Relaxed structures from a DFT study of these cases:
- N on O's site with added F near the interface of amorphous Al2O3 on amorphous InGaZnO4
- N on O's site near the interface of amorphous Al2O3 on amorphous InGaZnO4

They can include metastable forms and reference structures, such as a clean host or a free molecule. Learned potentials proposed many of the starting structures, and made any amorphous part.

A periodic cell (Al52FGa20In20NO157Zn20, charge +1, net moment 1 μB), relaxed in r2SCAN:
271
Lattice="11 0 0 0 11 0 0 0 25.6374" pbc="T T T"
O 7.583 9.495 0.216
O 0.281 9.928 0.25
Ga 8.302 3.768 0.307
In 2.579 3.954 0.499
Zn 6.962 0.268 0.66
Zn 3.56 0.53 0.672
O 5.698 7.206 0.651
Ga 5.699 5.318 1.06
O 8.977 5.339 1.09
In 3.574 7.516 1.081
O 1.39 7.727 1.14
In 9.414 9.089 1.051
O 5.855 3.241 1.158
In 10.955 6.152 1.181
O 3.846 5.388 1.329
O 3.086 2.196 1.626
O 9.088 2.666 1.592
Zn 10.987 2.903 1.637
O 3.343 9.81 1.595
O 0.424 0.982 1.749
Zn 1.466 9.643 1.85
O 0.932 4.472 2.188
O 5.825 0.272 2.33
O 8.797 10.613 2.443
Ga 5.781 2.106 2.532
O 9.628 7.551 2.546
O 6.392 5.571 2.848
Zn 8.437 5.824 2.939
Ga 10.37 0.308 3.075
O 4.279 7.698 3.097
Ga 2.831 2.007 3.417
Zn 8.836 2.881 3.486
O 0.38 9.722 3.498
In 4.275 9.87 3.488
O 1.024 6.717 3.715
O 7.144 2.09 3.784
O 4.581 2.675 3.846
Zn 4.952 4.687 3.905
Ga 1.31 4.873 3.981
Ga 10.709 7.98 3.994
O 2.895 0.341 4.144
In 7.379 10.906 4.087
O 9.362 4.55 4.232
Zn 2.851 7.113 4.271
In 6.015 7.31 4.292
O 1.638 2.995 4.367
O 10.087 1.464 4.477
O 3.185 5.182 4.55
O 6.027 9.38 4.46
O 7.916 6.885 4.998
Zn 1.595 10.162 5.01
O 2.939 8.809 5.163
Ga 5.735 2.401 5.43
O 6.148 4.224 5.458
O 8.753 10.023 5.456
Zn 0.118 2.927 5.647
O 10.649 8.109 5.806
O 6.653 0.898 5.904
O 0.832 4.889 5.908
In 8.278 4.969 5.929
O 5.044 6.811 6.124
In 2.791 3.976 6.326
In 9.74 0.521 6.45
O 4.133 2.205 6.482
In 8.637 8.215 6.59
O 0.821 10.747 6.704
Zn 0.25 6.498 6.774
Zn 2.698 0.873 7.026
O 9.736 2.588 7.026
In 3.821 8.219 6.974
O 1.491 2.497 7.166
Zn 5.642 5.3 7.248
O 4.182 10.341 7.295
O 9.338 6.287 7.406
In 6.354 10.781 7.589
O 7.421 4.298 7.697
O 1.693 7.671 7.665
O 7.022 8.806 7.822
Ga 0.76 9.286 7.842
O 4.069 4.353 7.928
O 8.43 0.372 8.127
Ga 4.413 2.58 8.422
In 8.079 2.491 8.489
O 6.069 1.748 8.574
O 10.079 9.055 8.609
In 0.189 3.031 8.75
Zn 8.375 5.493 9.002
O 3.292 1.12 9.05
O 6.129 5.993 9.14
O 4.193 8.304 9.064
Ga 3.881 10.211 9.179
O 1.926 9.778 9.332
O 10.907 1.122 9.566
O 9.378 3.802 9.64
In 6.251 8.073 9.631
Zn 2.019 7.776 9.685
O 1.61 3.844 10.004
O 3.398 5.797 10.012
O 5.604 10.351 10.001
In 9.323 10.918 9.988
Zn 1.628 0.556 10.093
Ga 9.889 7.906 10.101
O 8.233 7.104 10.244
O 4.644 3.204 10.326
Ga 5.096 5.011 10.291
O 0.32 6.843 10.329
Zn 6.028 1.353 10.54
O 8.01 1.491 10.581
N 3.074 6.734 10.913
Ga 2.899 3.033 11.099
O 9.751 9.367 11.296
In 1.054 5.274 11.551
O 2.191 1.443 11.678
In 9.173 2.813 11.708
O 5.647 5.773 11.902
F 3.244 9.707 11.885
Zn 7.679 6.283 12.013
O 5.81 8.417 12.109
Ga 4.431 7.128 12.187
Zn 5.256 10.29 12.214
O 5.228 1.18 12.277
O 10.913 3.664 12.291
O 2.889 4.332 12.389
O 8.133 4.502 12.412
O 10.137 1.056 12.766
Ga 0.959 1.301 13.026
Ga 9.826 8.976 13.099
O 8.335 7.768 13.234
O 0.586 8.306 13.402
Ga 2.304 9.172 13.431
O 3.347 7.551 13.547
O 0.609 5.623 13.627
Ga 5.971 1.957 13.717
O 7.809 2.178 13.791
Zn 4.03 4.391 13.842
Ga 6.743 8.457 13.856
O 5.834 3.773 14.02
O 1.55 10.806 13.952
Al 0.048 4.018 14.074
Al 7.731 4.051 14.067
O 6.364 10.224 14.095
O 1.038 2.564 14.321
Al 0.653 7.003 14.628
O 9.515 9.938 14.606
In 9.335 1.058 14.791
O 9.433 3.849 14.864
O 7.449 5.599 15.021
O 3.133 9.306 15.183
O 5.75 7.638 15.271
O 5.352 1.442 15.428
O 4.125 5.756 15.355
Al 3.668 7.578 15.383
O 10.224 7.261 15.6
O 3.145 3.479 15.728
O 1.984 6.83 15.724
Al 1.967 10.511 15.71
Al 6.238 10.932 15.71
Al 5.832 5.746 15.845
Al 8.662 6.501 16.021
Al 1.394 2.56 16.08
O 0.706 4.309 16.071
Al 2.433 5.115 16.116
Al 9.85 8.999 16.09
O 7.879 0.315 16.261
O 2.295 1.082 16.326
O 10.553 1.915 16.45
Al 4.634 2.776 16.429
O 8.199 8.254 16.352
O 0.479 9.722 16.396
Al 9.792 3.592 16.68
O 5.754 4.14 16.77
O 5.554 9.764 16.821
Al 6.542 8.241 16.976
O 8.071 2.839 17.246
O 8.926 5.178 17.191
O 3.956 7.701 17.317
O 6.648 6.414 17.394
Al 7.281 4.364 17.637
O 2.737 10.221 17.709
Al 7.909 1.185 17.799
O 2.534 5.251 17.872
Al 4.194 9.354 17.863
O 4.295 2.011 17.958
O 1.549 2.64 18.061
Al 0.993 9.627 18.11
Al 2.645 1.113 18.173
Al 2.744 6.914 18.375
O 10.318 3.547 18.498
O 6.482 0.57 18.648
O 1.383 7.988 18.576
O 10.19 9.131 18.564
Al 10.895 1.834 18.676
Al 1.16 4.348 18.664
O 6.776 8.53 18.741
O 0.881 0.259 18.841
O 9.336 0.858 18.776
O 0.122 5.786 18.88
Al 9.465 5.08 19.23
Al 7.218 6.813 19.177
O 7.483 4.772 19.346
Al 10.701 7.472 19.289
O 8.955 6.865 19.353
Al 5.127 1.553 19.49
O 4.561 9.375 19.642
Al 9.481 10.337 19.669
Al 6.388 10.001 19.81
O 3.348 0.927 19.902
O 3.469 6.771 19.974
O 1.88 4.288 20.362
O 5.957 6.416 20.366
O 0.457 1.961 20.461
O 6.008 2.832 20.462
O 7.997 10.223 20.527
Al 0.98 0.238 20.735
Al 6.163 4.649 20.802
Al 4.857 7.794 20.766
O 2.07 9.793 20.849
O 5.575 0.383 20.888
O 9.796 4.731 20.951
O 0.125 7.502 21.012
Al 3.763 10.502 20.959
Al 2.962 5.507 21.088
O 10.454 10.4 21.091
Al 1.309 3.037 21.497
O 6.213 8.81 21.468
O 4.388 4.594 21.64
Al 6.614 1.684 21.828
Al 0.073 5.811 21.835
Al 1.674 8.209 21.787
O 3.622 8.29 22.019
O 1.841 6.317 22.184
Al 7.602 9.645 22.152
O 8.281 2.364 22.253
O 7.203 4.88 22.305
Al 8.887 4.221 22.398
O 1.005 0.506 22.543
O 2.702 2.484 22.507
O 0.455 4.015 22.657
O 3.873 10.964 22.765
Al 4.153 3.394 22.923
Al 10.616 10.269 22.883
O 6.994 0.128 23.018
O 9.072 9.101 22.997
O 5.621 2.425 23.129
O 9.788 5.964 23.095
Al 2.476 0.883 23.318
O 0.777 8.891 23.285
O 5.032 6.463 23.589
Al 4.147 7.931 23.645
Al 6.587 5.785 23.708
Al 5.355 10.85 23.746
Al 9.282 7.485 23.771
Al 8.719 1.745 23.875
O 10.007 0.55 24.197
O 9.325 3.562 24.209
O 7.583 7.191 24.195
Al 0.109 3.957 24.348
O 5.361 9.147 24.256
O 4.067 3.501 24.687
O 2.83 8.058 24.774
O 2.153 0.541 24.972
Al 5.719 2.663 25.016
Al 1.048 8.411 25.02
O 6.702 4.633 25.093
O 5.203 0.832 25.23
O 7.509 1.972 25.175
O 1.004 5.169 25.231
O 10.274 7.678 25.234
Al 6.559 8.243 25.204
O 0.598 2.591 25.349
Al 0.451 0.758 25.512

A periodic cell (Al52FGa20In20NO157Zn20), relaxed in r2SCAN:
271
Lattice="11 0 0 0 11 0 0 0 25.6374" pbc="T T T"
O 7.588 9.495 0.245
Ga 8.323 3.748 0.317
O 0.286 9.92 0.251
In 2.59 3.952 0.52
Zn 6.927 0.259 0.65
Zn 3.565 0.537 0.665
O 5.743 7.21 0.755
Ga 5.713 5.311 1.085
O 8.996 5.313 1.125
In 3.593 7.516 1.093
In 9.422 9.087 1.061
O 5.849 3.23 1.184
In 10.966 6.136 1.165
O 1.394 7.721 1.167
O 3.858 5.388 1.35
O 9.11 2.647 1.61
Zn 0.012 2.889 1.642
O 3.357 9.839 1.637
O 3.106 2.186 1.661
O 0.442 0.965 1.754
Zn 1.482 9.648 1.839
O 0.959 4.468 2.187
O 5.855 0.279 2.363
O 9.667 7.54 2.546
O 8.838 10.584 2.496
Ga 5.814 2.111 2.569
O 6.417 5.533 2.881
Zn 8.481 5.802 2.975
Ga 10.407 0.297 3.103
O 4.302 7.702 3.107
Ga 2.871 2.001 3.454
Zn 8.887 2.858 3.505
O 0.438 9.721 3.513
In 4.295 9.877 3.521
O 1.074 6.689 3.743
O 7.178 2.101 3.824
O 4.622 2.672 3.903
Zn 5.001 4.68 3.966
Ga 1.356 4.847 3.987
Ga 10.771 7.971 3.966
In 7.414 10.915 4.12
In 6.066 7.306 4.25
O 2.957 0.371 4.27
O 9.42 4.521 4.263
Zn 2.895 7.095 4.28
O 1.644 2.986 4.353
O 10.128 1.445 4.514
O 6.067 9.372 4.463
O 3.229 5.163 4.597
O 7.963 6.848 4.966
Zn 1.614 10.153 5.055
O 2.969 8.804 5.15
Ga 5.789 2.425 5.483
O 6.213 4.239 5.527
O 8.777 10.054 5.504
Zn 0.165 2.915 5.657
O 10.682 8.113 5.774
O 6.679 0.912 5.949
O 0.889 4.881 5.935
In 8.336 4.942 5.96
O 5.097 6.796 6.089
In 2.837 4.053 6.423
In 9.807 0.518 6.522
In 8.683 8.191 6.527
O 4.221 2.364 6.596
Zn 0.311 6.519 6.732
O 0.854 10.721 6.749
In 3.927 8.251 6.924
Zn 2.828 0.914 6.984
O 9.771 2.625 7.044
O 1.566 2.5 7.165
O 4.261 10.369 7.2
Zn 5.723 5.362 7.303
O 9.423 6.277 7.376
O 1.758 7.641 7.623
In 6.477 10.785 7.636
O 7.476 4.362 7.782
O 7.106 8.764 7.763
Ga 0.858 9.276 7.925
O 4.073 4.5 8.109
O 8.512 0.385 8.197
In 8.12 2.507 8.553
Ga 4.473 2.638 8.557
O 6.122 1.818 8.682
In 0.252 3.042 8.744
O 10.21 9.074 8.749
O 3.382 1.117 9.037
Zn 8.552 5.474 9.007
O 4.267 8.288 9.033
Ga 3.979 10.216 9.069
O 5.988 6.099 9.191
O 2.124 9.742 9.268
O 10.983 1.132 9.498
Zn 2.266 7.589 9.565
In 6.4 8.129 9.629
O 9.471 3.799 9.681
O 5.763 10.326 9.737
Zn 1.7 0.529 10.022
O 1.663 3.93 9.984
Ga 4.658 5.204 10.074
In 9.455 10.934 10.107
O 8.335 6.974 10.23
Ga 9.95 7.915 10.209
O 4.529 3.357 10.387
O 0.497 6.991 10.479
Zn 6.151 1.098 10.591
O 8.07 1.497 10.599
O 3.223 6.335 10.672
Ga 2.866 3.052 11.171
O 9.247 9.28 11.337
F 0.675 10.129 11.312
In 1.091 5.275 11.576
O 2.218 1.425 11.663
In 9.167 2.844 11.74
Ga 4.378 7.325 11.775
O 5.459 5.775 11.893
Zn 7.507 6.224 11.945
O 5.925 8.405 11.907
O 5.205 1.074 12.259
O 0.035 3.496 12.315
O 8.178 4.53 12.445
O 2.765 4.27 12.541
N 3.336 8.95 12.458
O 10.057 1.031 12.709
Ga 1.565 9.435 12.742
Zn 4.779 10.265 12.702
Ga 0.847 1.475 12.886
Ga 9.518 8.946 13.139
Zn 4.395 4.774 13.326
O 8.207 7.627 13.334
O 3.52 7.715 13.393
O 0.295 8.27 13.35
O 0.369 5.629 13.555
Ga 5.94 1.965 13.661
O 7.785 2.146 13.768
Ga 6.603 8.382 13.763
O 1.429 10.869 13.844
O 5.872 3.768 13.965
Al 0.061 3.99 14.137
Al 7.736 4.029 14.08
O 6.272 10.162 14.076
O 0.942 2.46 14.394
Al 0.517 6.993 14.582
O 9.472 9.94 14.66
In 9.369 1.086 14.786
O 9.414 3.762 14.869
O 7.421 5.556 15.05
O 4.111 5.732 15.164
O 5.692 7.624 15.244
Al 3.636 7.553 15.251
O 5.338 1.435 15.381
O 3.214 9.362 15.433
O 1.982 6.805 15.475
Al 1.846 10.513 15.499
O 10.194 7.265 15.678
Al 6.29 10.96 15.663
O 3.08 3.418 15.822
Al 5.779 5.735 15.819
O 0.693 4.316 15.989
Al 2.448 5.09 16.01
Al 8.602 6.521 16.039
Al 1.426 2.525 16.12
O 7.896 0.363 16.241
Al 9.82 9.005 16.185
O 2.247 0.962 16.348
Al 4.599 2.764 16.413
O 8.146 8.262 16.363
O 0.504 9.704 16.363
O 10.527 1.9 16.523
Al 9.755 3.579 16.699
O 5.701 4.147 16.753
O 5.608 9.802 16.776
Al 6.49 8.236 16.997
Al 3.947 9.413 17.072
O 8.915 5.181 17.183
O 3.957 7.658 17.202
O 8.032 2.871 17.252
O 6.621 6.401 17.377
Al 7.239 4.407 17.624
Al 7.906 1.216 17.791
O 2.496 5.322 17.779
O 4.286 1.98 17.945
O 2.798 10.221 17.989
O 1.548 2.631 18.055
Al 1.036 9.65 18.095
Al 2.65 1.077 18.215
Al 2.791 6.959 18.37
O 10.309 3.551 18.494
O 1.364 7.977 18.5
O 10.161 9.144 18.476
O 6.47 0.611 18.607
Al 1.19 4.364 18.644
Al 10.871 1.83 18.667
O 6.773 8.533 18.73
O 0.842 0.259 18.846
O 9.291 0.853 18.809
O 0.124 5.772 18.899
Al 9.453 5.085 19.214
Al 7.211 6.832 19.185
Al 10.709 7.472 19.244
O 7.47 4.803 19.336
O 8.957 6.878 19.312
Al 5.113 1.593 19.505
Al 6.33 10.07 19.666
Al 9.423 10.299 19.66
O 4.661 9.365 19.872
O 3.347 0.99 19.961
O 3.464 6.777 19.971
O 1.92 4.268 20.333
O 5.949 6.441 20.37
O 0.445 1.959 20.461
O 5.983 2.893 20.463
O 7.919 10.083 20.497
Al 0.942 0.227 20.737
Al 6.151 4.693 20.821
O 5.646 0.45 20.883
O 9.758 4.751 20.943
Al 4.884 7.844 20.852
O 2.052 9.791 20.865
Al 3.751 10.503 20.924
O 0.113 7.532 20.976
Al 2.95 5.527 21.085
O 10.401 10.402 21.085
Al 1.317 3.038 21.479
O 4.376 4.642 21.692
Al 6.603 1.722 21.828
Al 0.03 5.833 21.801
Al 1.672 8.195 21.793
O 6.205 8.617 21.854
O 3.558 8.184 22.086
O 1.778 6.284 22.162
Al 7.571 9.606 22.171
O 8.274 2.378 22.256
O 7.196 4.901 22.33
Al 8.884 4.229 22.409
O 0.99 0.486 22.545
O 2.694 2.485 22.525
O 0.415 3.986 22.632
O 3.89 10.945 22.746
Al 4.142 3.41 22.944
Al 10.597 10.248 22.883
O 7.015 0.134 23.044
O 9.071 9.1 23.017
O 5.625 2.46 23.14
O 9.776 5.974 23.09
Al 2.481 0.859 23.297
O 0.765 8.872 23.291
Al 4.162 7.927 23.689
Al 5.364 10.818 23.745
Al 6.595 5.791 23.75
O 5.027 6.446 23.771
Al 9.274 7.487 23.788
Al 8.691 1.715 23.869
O 10.001 0.543 24.203
O 9.326 3.555 24.223
Al 0.118 3.929 24.333
O 7.601 7.172 24.278
O 5.307 9.163 24.396
O 4.062 3.492 24.713
O 2.824 8.055 24.81
O 2.16 0.529 24.962
Al 5.723 2.669 25.028
Al 1.05 8.401 25.026
O 6.717 4.616 25.125
O 5.205 0.836 25.223
O 7.511 1.971 25.194
O 1.01 5.146 25.221
O 10.283 7.665 25.247
Al 6.553 8.232 25.25
O 0.606 2.577 25.354
Al 0.455 0.747 25.503

A periodic cell (Al52FGa20In20NO157Zn20), relaxed in r2SCAN:
271
Lattice="11 0 0 0 11 0 0 0 25.6374" pbc="T T T"
O 0.275 9.914 0.25
Ga 8.303 3.728 0.315
O 7.568 9.464 0.257
In 2.559 3.918 0.502
Zn 6.926 0.238 0.645
Zn 3.54 0.519 0.641
O 5.707 7.206 0.796
Ga 5.669 5.276 1.039
O 8.964 5.306 1.105
In 10.938 6.121 1.129
In 3.521 7.472 1.127
In 9.419 9.077 1.052
O 5.806 3.177 1.161
O 1.355 7.717 1.172
O 3.822 5.352 1.334
O 3.09 2.17 1.647
O 9.099 2.637 1.598
O 3.343 9.809 1.575
Zn 0.001 2.882 1.681
O 0.415 0.951 1.766
Zn 1.47 9.66 1.848
O 0.921 4.49 2.213
O 5.829 0.224 2.371
O 9.735 7.518 2.498
O 8.822 10.569 2.481
Ga 5.747 2.074 2.553
O 6.364 5.451 2.81
Zn 8.496 5.776 2.952
Ga 10.396 0.255 3.126
O 4.179 7.701 3.138
Ga 2.824 1.984 3.439
Zn 8.847 2.827 3.488
O 0.481 9.726 3.549
In 4.236 9.862 3.471
O 7.131 2.073 3.781
O 1.214 6.737 3.83
O 4.581 2.621 3.913
Zn 4.937 4.643 3.919
Ga 10.85 7.956 3.909
Ga 1.379 4.882 4.004
In 6.035 7.265 4.011
In 7.338 10.91 4.091
O 2.896 0.325 4.154
O 9.388 4.478 4.261
O 1.641 2.995 4.356
O 10.105 1.459 4.494
Zn 2.98 7.114 4.628
O 5.962 9.348 4.559
O 3.221 5.138 4.65
O 7.921 6.809 4.725
Zn 1.671 10.196 5.169
O 3.095 8.898 5.345
O 6.175 4.242 5.441
O 8.744 10.061 5.371
Ga 5.783 2.426 5.484
Zn 0.152 2.892 5.649
O 10.538 8.011 5.678
In 8.22 4.931 5.886
O 5.149 6.796 5.904
O 6.782 0.985 5.985
O 0.837 4.834 5.958
In 8.539 8.174 6.261
In 9.738 0.503 6.446
In 2.807 3.965 6.428
O 4.303 2.383 6.684
Zn 0.095 6.45 6.689
In 4.689 8.635 6.705
O 0.631 10.608 6.716
O 9.812 2.594 7.093
O 1.564 2.387 7.181
Zn 5.641 5.407 7.21
O 9.162 6.326 7.302
O 6.914 8.787 7.445
Zn 2.943 0.937 7.458
O 4.42 10.58 7.562
O 7.382 4.285 7.697
O 1.4 7.555 7.675
In 6.521 10.947 7.738
O 4.027 4.638 8.028
Ga 0.855 9.286 7.99
O 8.579 0.399 8.211
In 8.137 2.525 8.53
Ga 4.653 2.883 8.586
O 6.172 1.843 8.837
In 0.254 3.026 8.754
O 4.429 8.104 8.771
O 2.27 10.128 8.892
Zn 8.342 5.544 8.969
O 10.27 9.175 8.982
O 6.176 6.065 9.162
O 3.344 1.73 9.341
Zn 2.055 6.955 9.266
Ga 4.092 9.802 9.428
In 6.529 8.119 9.452
O 9.387 3.883 9.641
O 6.119 10.21 9.72
O 10.993 1.29 9.886
Zn 1.75 0.559 10.044
O 1.613 3.978 9.993
In 9.478 10.918 10.103
Ga 4.79 5.468 10.211
O 8.317 7.118 10.265
O 4.766 3.658 10.383
Ga 10.013 7.934 10.368
O 0.388 6.772 10.484
O 3.162 6.372 10.616
Zn 6.2 0.952 10.71
O 8.129 1.452 10.701
Ga 3.054 3.026 10.878
F 1.199 9.816 11.199
N 4.016 9.453 11.416
O 9.491 9.356 11.535
In 9.021 3.055 11.614
O 2.316 1.466 11.716
In 1.2 5.239 11.671
Ga 3.88 7.564 11.903
O 5.431 8.862 11.877
O 5.341 6.147 11.951
Zn 7.34 6.335 11.979
O 5.126 1.252 12.26
O 10.893 3.438 12.39
O 2.852 4.132 12.416
Zn 3.594 0.046 12.528
O 8.194 4.72 12.476
Ga 0.882 1.853 12.757
O 10.522 0.583 12.892
Ga 0.576 10.012 12.888
O 7.706 7.845 13.196
Zn 4.393 4.808 13.313
Ga 9.199 8.843 13.32
O 3.04 7.442 13.445
O 0.072 8.324 13.389
O 0.454 5.617 13.612
Ga 6.033 1.924 13.675
O 7.932 2.177 13.66
Ga 6.163 8.731 13.716
O 2 10.759 13.75
O 5.94 3.777 13.884
Al 7.745 4.108 14.085
O 6.417 10.445 14.139
Al 0.026 4.044 14.278
O 0.938 2.502 14.421
Al 0.604 7.069 14.569
In 9.382 1.058 14.847
O 9.464 9.928 14.767
O 9.382 3.828 14.935
O 7.421 5.614 15.069
Al 3.565 7.483 15.143
O 4.093 5.677 15.208
O 5.579 7.678 15.191
O 5.402 1.54 15.431
O 3.341 9.274 15.492
Al 2.038 10.449 15.485
O 10.193 7.248 15.641
O 1.935 6.795 15.665
Al 6.307 0.043 15.762
Al 5.763 5.798 15.824
O 3.058 3.414 15.861
Al 1.435 2.506 16.149
O 0.666 4.295 16.075
Al 2.449 5.09 16.085
Al 8.609 6.527 16.088
O 7.922 0.436 16.309
O 2.268 0.945 16.331
Al 9.871 8.975 16.284
O 0.608 9.672 16.28
Al 4.605 2.816 16.44
O 8.173 8.257 16.399
O 10.526 1.902 16.529
Al 9.757 3.589 16.755
O 5.709 4.19 16.757
O 5.649 9.816 16.817
Al 6.524 8.259 17.017
Al 4.016 9.312 17.133
O 8.926 5.196 17.235
O 8.038 2.906 17.317
O 4.038 7.587 17.323
O 6.644 6.43 17.374
Al 7.231 4.445 17.637
Al 7.917 1.258 17.858
O 2.519 5.272 17.855
O 4.296 2 17.959
Al 1.099 9.641 18.033
O 2.845 10.21 17.955
O 1.554 2.595 18.071
Al 2.681 1.06 18.202
Al 2.802 6.93 18.402
O 10.157 9.14 18.353
O 10.326 3.535 18.531
O 1.378 7.98 18.512
O 6.475 0.622 18.634
Al 10.893 1.807 18.684
Al 1.181 4.339 18.667
O 0.857 0.218 18.826
O 9.314 0.851 18.834
O 6.8 8.542 18.757
O 0.125 5.765 18.889
Al 9.453 5.096 19.221
Al 7.218 6.845 19.213
Al 10.735 7.46 19.235
O 8.971 6.9 19.337
O 7.461 4.832 19.353
Al 5.114 1.593 19.514
Al 9.436 10.271 19.624
Al 6.337 10.064 19.691
O 4.662 9.356 19.87
O 3.355 0.973 19.954
O 3.431 6.772 20.026
O 1.887 4.251 20.366
O 5.935 6.444 20.381
O 0.453 1.914 20.459
O 5.987 2.89 20.469
O 7.941 10.099 20.497
Al 0.958 0.183 20.717
Al 6.145 4.693 20.826
O 5.643 0.443 20.897
O 9.755 4.749 20.943
Al 4.869 7.838 20.861
O 2.079 9.769 20.87
Al 3.763 10.497 20.927
O 0.137 7.513 20.968
O 10.429 10.328 21.044
Al 2.93 5.503 21.115
Al 1.291 3.004 21.493
O 4.368 4.624 21.7
Al 6.603 1.716 21.83
Al 0.025 5.824 21.807
Al 1.687 8.175 21.799
O 6.211 8.633 21.83
O 3.564 8.169 22.113
O 1.766 6.257 22.202
Al 7.581 9.607 22.165
O 8.272 2.365 22.254
O 7.195 4.888 22.331
Al 8.888 4.214 22.411
O 0.978 0.462 22.525
O 2.679 2.463 22.524
O 0.37 3.939 22.64
O 3.885 10.932 22.749
Al 4.13 3.383 22.94
Al 10.601 10.223 22.863
O 9.072 9.084 23.007
O 7.022 0.124 23.053
O 5.617 2.44 23.139
O 9.763 5.961 23.089
Al 2.464 0.834 23.289
O 0.771 8.862 23.287
Al 4.143 7.897 23.718
Al 5.362 10.788 23.739
Al 6.59 5.769 23.751
O 5.024 6.425 23.8
Al 9.255 7.472 23.784
Al 8.673 1.687 23.865
O 9.995 0.528 24.19
O 9.302 3.539 24.231
Al 0.091 3.902 24.342
O 7.586 7.155 24.288
O 5.298 9.136 24.392
O 4.043 3.464 24.705
O 2.801 8.014 24.822
O 2.132 0.524 24.951
Al 5.701 2.628 25.021
Al 1.035 8.394 25.027
O 6.696 4.591 25.123
O 5.194 0.802 25.219
O 7.496 1.942 25.192
O 0.993 5.124 25.21
O 10.273 7.659 25.228
Al 6.525 8.204 25.268
O 0.589 2.567 25.378
Al 0.432 0.738 25.512
